Relaxed structures: P63/mmc Ti2GaC(0001) on P-6m2 WC(10-11)

8 cells of Ti2GaC(0001) on 6 of WC(10-11), with [1-540] along [11-2-3]; the film is strained by +2.3% and −0.8% in the plane and −0.2% along its normal. The learned potential PET-MAD placed the film on the substrate, for up to three pairs of terminations. DFT then relaxed up to 6 Å on each side of the interface, with the rest of the substrate held and the rest of the film rigid, and the same atoms of each slab alone.

The interface (58 C, 16 Ga, 32 Ti and 42 W atoms), relaxed in r2SCAN+rVV10:
148
Lattice="-2.9049 7.5774 0 -7.2623 -3.7887 0 0 0 38.4" pbc="T T F"
C -7.265 -0.844 6.833
C -4.36 -0.844 6.833
C -8.717 2.945 6.833
C -5.812 2.945 6.833
C -2.908 2.945 6.833
C -4.36 6.734 6.833
W -5.808 -2.392 7.119
W -7.26 1.397 7.119
W -4.355 1.397 7.119
W -1.45 1.397 7.119
W -5.808 5.185 7.119
W -2.903 5.185 7.119
C -7.263 -2.931 8.675
C -8.715 0.858 8.675
C -5.81 0.858 8.675
C -2.905 0.858 8.675
C -7.263 4.646 8.675
C -4.358 4.646 8.675
W -7.263 -0.765 8.968
W -4.358 -0.765 8.968
W -8.716 3.023 8.968
W -5.811 3.023 8.968
W -2.906 3.023 8.968
W -4.358 6.812 8.968
C -5.811 -1.276 10.571
C -2.906 -1.276 10.571
C -7.264 2.513 10.571
C -4.359 2.513 10.571
C -1.454 2.513 10.571
C -2.906 6.301 10.571
W -7.262 -2.887 10.875
W -8.715 0.901 10.875
W -5.81 0.901 10.875
W -2.905 0.901 10.875
W -7.262 4.69 10.875
W -4.357 4.69 10.875
C -7.262 0.393 12.454
C -4.357 0.393 12.454
C -1.453 0.393 12.454
C -8.715 4.182 12.454
C -5.81 4.182 12.454
C -2.905 4.182 12.454
W -5.81 -1.223 12.767
W -2.905 -1.223 12.767
W -7.262 2.566 12.767
W -4.357 2.566 12.767
W -1.453 2.566 12.767
W -2.905 6.355 12.767
C -7.262 -1.722 14.337
C -4.358 -1.722 14.337
C -8.716 2.063 14.341
C -5.811 2.064 14.346
C -2.906 2.066 14.34
C -4.358 5.854 14.337
W -7.265 0.45 14.647
W -4.364 0.45 14.642
W -1.457 0.45 14.636
W -8.715 4.237 14.64
W -5.811 4.235 14.647
W -2.906 4.237 14.647
C -5.816 -0.045 16.216
C -2.909 -0.045 16.194
C -7.263 3.728 16.195
C -4.363 3.726 16.208
C -1.454 3.74 16.217
C -2.905 7.527 16.181
W -7.261 -1.669 16.538
W -4.348 -1.664 16.535
W -2.918 2.107 16.549
W -4.349 5.916 16.535
W -8.717 2.117 16.557
W -5.821 2.108 16.573
C -5.798 -2.17 18.143
C -1.464 1.58 18.154
C -5.79 5.45 18.154
C -2.89 5.46 18.177
W -7.242 -3.76 18.32
C -7.287 1.616 18.344
C -4.382 1.602 18.251
W -7.236 3.824 18.319
W -4.379 3.817 18.327
W -5.857 -0.031 18.374
W -2.92 0.008 18.354
W -1.541 3.749 18.352
Ti -5.507 -2.424 20.444
Ti -5.328 5.586 20.429
Ti -1.313 0.878 20.539
Ti -9.45 2.227 20.451
Ti -4.37 0.412 20.645
Ti -6.354 2.665 20.56
Ti -7.419 -0.047 20.66
Ti -3.249 3.166 20.655
C -7.159 -1.834 21.725
C -4.078 -1.373 21.703
C -8.066 3.367 21.691
C -4.981 3.844 21.721
C -3.895 6.676 21.679
C -6.054 1.011 21.834
C -2.962 1.461 21.801
C -1.893 4.333 21.773
Ti -9.75 3.986 22.797
Ti -6.687 4.473 22.8
Ti -3.606 4.967 22.821
Ti -5.744 -0.762 22.884
Ti -2.657 -0.294 22.854
Ti -7.783 1.665 22.871
Ti -4.677 2.129 22.902
Ti -1.571 2.583 22.894
Ga -5.445 -2.487 25.047
Ga -7.442 -0.119 25.047
Ga -4.356 0.354 25.047
Ga -1.269 0.828 25.047
Ga -9.439 2.249 25.047
Ga -6.353 2.722 25.047
Ga -3.266 3.196 25.047
Ga -5.263 5.564 25.047
Ti -5.755 -0.741 27.199
Ti -2.669 -0.268 27.199
Ti -7.752 1.627 27.199
Ti -4.666 2.1 27.199
Ti -1.579 2.574 27.199
Ti -9.749 3.995 27.199
Ti -6.663 4.468 27.199
Ti -3.576 4.942 27.199
C -7.149 -1.843 28.335
C -4.062 -1.37 28.335
C -6.059 0.998 28.335
C -2.973 1.472 28.335
C -8.056 3.366 28.335
C -4.97 3.84 28.335
C -1.883 4.313 28.335
C -3.881 6.681 28.335
Ti -5.456 -2.474 29.485
Ti -7.453 -0.106 29.485
Ti -4.366 0.368 29.485
Ti -1.28 0.841 29.485
Ti -9.45 2.262 29.485
Ti -6.364 2.736 29.485
Ti -3.277 3.209 29.485
Ti -5.274 5.577 29.485
Ga -6.861 -3.568 31.602
Ga -5.771 -0.727 31.602
Ga -2.685 -0.253 31.602
Ga -7.769 1.641 31.602
Ga -4.682 2.115 31.602
Ga -1.596 2.589 31.602
Ga -6.679 4.483 31.602
Ga -3.593 4.956 31.602

The strained slab of P63/mmc Ti2GaC(0001) alone (16 C, 16 Ga and 32 Ti atoms), relaxed in r2SCAN+rVV10:
64
Lattice="-2.9049 7.5774 0 -7.2623 -3.7887 0 0 0 24" pbc="T T F"
Ti -5.482 -2.468 6.495
Ti -7.479 -0.1 6.495
Ti -4.393 0.374 6.495
Ti -1.306 0.847 6.495
Ti -9.476 2.268 6.495
Ti -6.39 2.742 6.495
Ti -3.303 3.215 6.494
Ti -5.3 5.583 6.495
C -7.179 -1.837 7.601
C -4.092 -1.364 7.601
C -6.089 1.004 7.601
C -3.003 1.478 7.601
C -8.086 3.372 7.601
C -5 3.846 7.601
C -1.913 4.319 7.601
C -3.911 6.687 7.601
Ti -6.875 -3.575 8.763
Ti -5.786 -0.734 8.763
Ti -2.7 -0.26 8.763
Ti -7.783 1.634 8.763
Ti -4.697 2.108 8.763
Ti -1.61 2.581 8.763
Ti -6.694 4.476 8.763
Ti -3.607 4.949 8.763
Ga -5.467 -2.484 10.935
Ga -7.464 -0.116 10.935
Ga -4.377 0.357 10.935
Ga -1.291 0.831 10.935
Ga -9.461 2.252 10.935
Ga -6.374 2.725 10.935
Ga -3.288 3.199 10.935
Ga -5.285 5.567 10.935
Ti -6.866 -3.58 13.088
Ti -5.776 -0.738 13.088
Ti -2.69 -0.265 13.088
Ti -7.774 1.63 13.088
Ti -4.687 2.103 13.088
Ti -1.601 2.577 13.088
Ti -6.684 4.471 13.088
Ti -3.598 4.945 13.088
C -7.17 -1.84 14.223
C -4.084 -1.367 14.223
C -6.081 1.001 14.223
C -2.994 1.475 14.223
C -8.078 3.369 14.223
C -4.992 3.843 14.223
C -1.905 4.316 14.223
C -3.902 6.684 14.223
Ti -5.477 -2.471 15.373
Ti -7.474 -0.103 15.373
Ti -4.388 0.371 15.373
Ti -1.302 0.844 15.373
Ti -9.472 2.265 15.373
Ti -6.385 2.738 15.373
Ti -3.299 3.212 15.373
Ti -5.296 5.58 15.373
Ga -6.882 -3.565 17.491
Ga -5.793 -0.724 17.491
Ga -2.707 -0.25 17.491
Ga -7.79 1.644 17.491
Ga -4.704 2.118 17.491
Ga -1.617 2.591 17.491
Ga -6.701 4.486 17.491
Ga -3.614 4.959 17.491
